Relaxed surfaces of CaPt2 (Fd-3m)

Miller indices refer to the conventional cell with roughly a = 7.7 Å. A slab's termination, or an adsorbate's site, needn't be the most stable one. Unless it was free, the lattice is the bulk crystal's, which may come from another functional.

A (111) slab with CaPt beyond the crystal's formula (Ca6Pt11), relaxed in r2SCAN:
17
Lattice="5.4106 0 0 -2.7053 4.6858 0 0 0 27.1689" pbc="T T F"
Ca 4.058 0.781 7.74
Pt 1.353 0.761 9.195
Pt -0.017 3.134 9.195
Pt 2.723 3.134 9.195
Ca 4.058 0.781 10.909
Pt 1.353 2.343 11.377
Ca -1.353 3.905 11.925
Pt 0 1.562 13.584
Pt 2.705 1.562 13.584
Pt 1.353 3.905 13.584
Ca -1.353 3.905 15.244
Pt 4.058 0.781 15.792
Ca 1.353 2.343 16.26
Pt -1.353 2.363 17.973
Pt -2.688 4.676 17.973
Pt -0.017 4.676 17.973
Ca 1.353 2.343 19.429

A (111) slab with Pt2 beyond the crystal's formula (Ca10Pt22), relaxed in r2SCAN:
32
Lattice="5.4106 0 0 0 9.3715 0 0 0 27.1689" pbc="T T F"
Ca 4.058 5.479 7.762
Pt 1.353 5.471 9.184
Pt 2.738 7.777 9.248
Pt 5.378 7.777 9.248
Pt 4.058 0.762 9.297
Pt 0 3.201 9.269
Pt 2.705 3.201 9.269
Ca 1.353 0.779 10.484
Ca 4.058 5.48 10.919
Pt 4.058 2.359 11.424
Pt 1.353 7.009 11.4
Ca 1.353 3.858 11.93
Ca 4.058 8.646 11.898
Pt 0 1.562 13.584
Pt 2.705 1.562 13.584
Pt 4.058 3.9 13.614
Pt 0 6.248 13.584
Pt 2.705 6.248 13.584
Pt 1.353 8.596 13.555
Ca 4.058 8.637 15.239
Ca 1.353 3.849 15.27
Pt 1.353 0.765 15.745
Pt 4.058 5.486 15.769
Ca 1.353 7.016 16.25
Ca 4.058 2.345 16.685
Pt 1.353 2.362 17.872
Pt 0.032 4.719 17.921
Pt 2.673 4.719 17.921
Pt 0 9.294 17.9
Pt 2.706 9.294 17.9
Pt 4.058 7.025 17.984
Ca 1.353 7.016 19.407

A (111) slab with Ca2 beyond the crystal's formula (Ca14Pt24), relaxed in r2SCAN:
38
Lattice="5.4106 0 0 0 9.3715 0 0 0 29.3778" pbc="T T F"
Ca 1.353 1.053 7.659
Pt 4.058 2.211 8.059
Ca 1.353 4.293 8.674
Ca 4.058 8.531 8.786
Pt 4.058 3.985 10.212
Pt 1.353 8.635 10.206
Pt 2.708 1.638 10.3
Pt 5.408 1.638 10.3
Pt 0.015 6.344 10.353
Pt 2.691 6.344 10.353
Ca 1.353 3.923 11.938
Ca 4.058 8.631 12.008
Pt 1.353 0.776 12.474
Pt 4.058 5.463 12.492
Ca 4.058 2.375 13.009
Ca 1.353 7.039 13.066
Pt 0 0 14.689
Pt 2.705 0 14.689
Pt 1.353 2.349 14.66
Pt 0 4.686 14.689
Pt 2.705 4.686 14.689
Pt 4.058 7.023 14.718
Ca 4.058 2.332 16.312
Ca 1.353 6.997 16.369
Pt 1.353 3.909 16.886
Pt 4.058 8.596 16.904
Ca 1.353 0.741 17.37
Ca 4.058 5.449 17.439
Pt 2.72 3.028 19.025
Pt 5.396 3.028 19.025
Pt 0.003 7.734 19.077
Pt 2.703 7.734 19.077
Pt 4.058 0.737 19.172
Pt 1.353 5.387 19.166
Ca 1.353 0.84 20.592
Ca 4.058 5.079 20.704
Pt 1.353 7.16 21.319
Ca 4.058 8.319 21.719

A (111) slab with Pt3 beyond the crystal's formula (Ca6Pt15), relaxed in r2SCAN:
21
Lattice="5.4106 0 0 -2.7053 4.6858 0 0 0 28.2733" pbc="T T F"
Pt 1.353 0.767 7.646
Pt -0.012 3.131 7.646
Pt 2.718 3.131 7.646
Ca 4.058 0.781 8.848
Pt 1.353 2.343 9.799
Ca -1.353 3.905 10.221
Pt -0.01 1.556 11.932
Pt 2.715 1.556 11.932
Pt 1.353 3.916 11.932
Ca -1.353 3.905 13.585
Pt 4.058 0.781 14.137
Ca 1.353 2.343 14.688
Pt 2.715 0.006 16.341
Pt 5.401 0.006 16.341
Pt 4.058 2.332 16.341
Ca 1.353 2.343 18.052
Pt -1.353 3.905 18.475
Ca 4.058 0.781 19.425
Pt 1.353 0.795 20.627
Pt 0.012 3.117 20.627
Pt 2.693 3.117 20.627

A (111) slab with Ca2Pt beyond the crystal's formula (Ca8Pt13), relaxed in r2SCAN:
21
Lattice="5.4106 0 0 -2.7053 4.6858 0 0 0 28.2733" pbc="T T F"
Ca 0.226 2.993 6.66
Pt 1.497 0.645 7.682
Pt 2.895 3.067 7.682
Ca 4.142 0.733 9.095
Pt 1.339 2.351 9.709
Ca -1.328 3.89 10.325
Pt -0.017 1.568 11.918
Pt 1.339 3.916 11.918
Pt 2.688 1.572 11.952
Ca -1.354 3.906 13.608
Pt 4.058 0.781 14.137
Ca 1.354 2.342 14.665
Pt -2.688 4.676 16.322
Pt -1.339 2.331 16.355
Pt 0.017 4.679 16.355
Ca 1.328 2.357 17.948
Pt -1.339 3.897 18.565
Ca 3.974 0.829 19.178
Pt 1.208 0.917 20.591
Pt 2.515 3.181 20.591
Ca -0.226 3.255 21.614
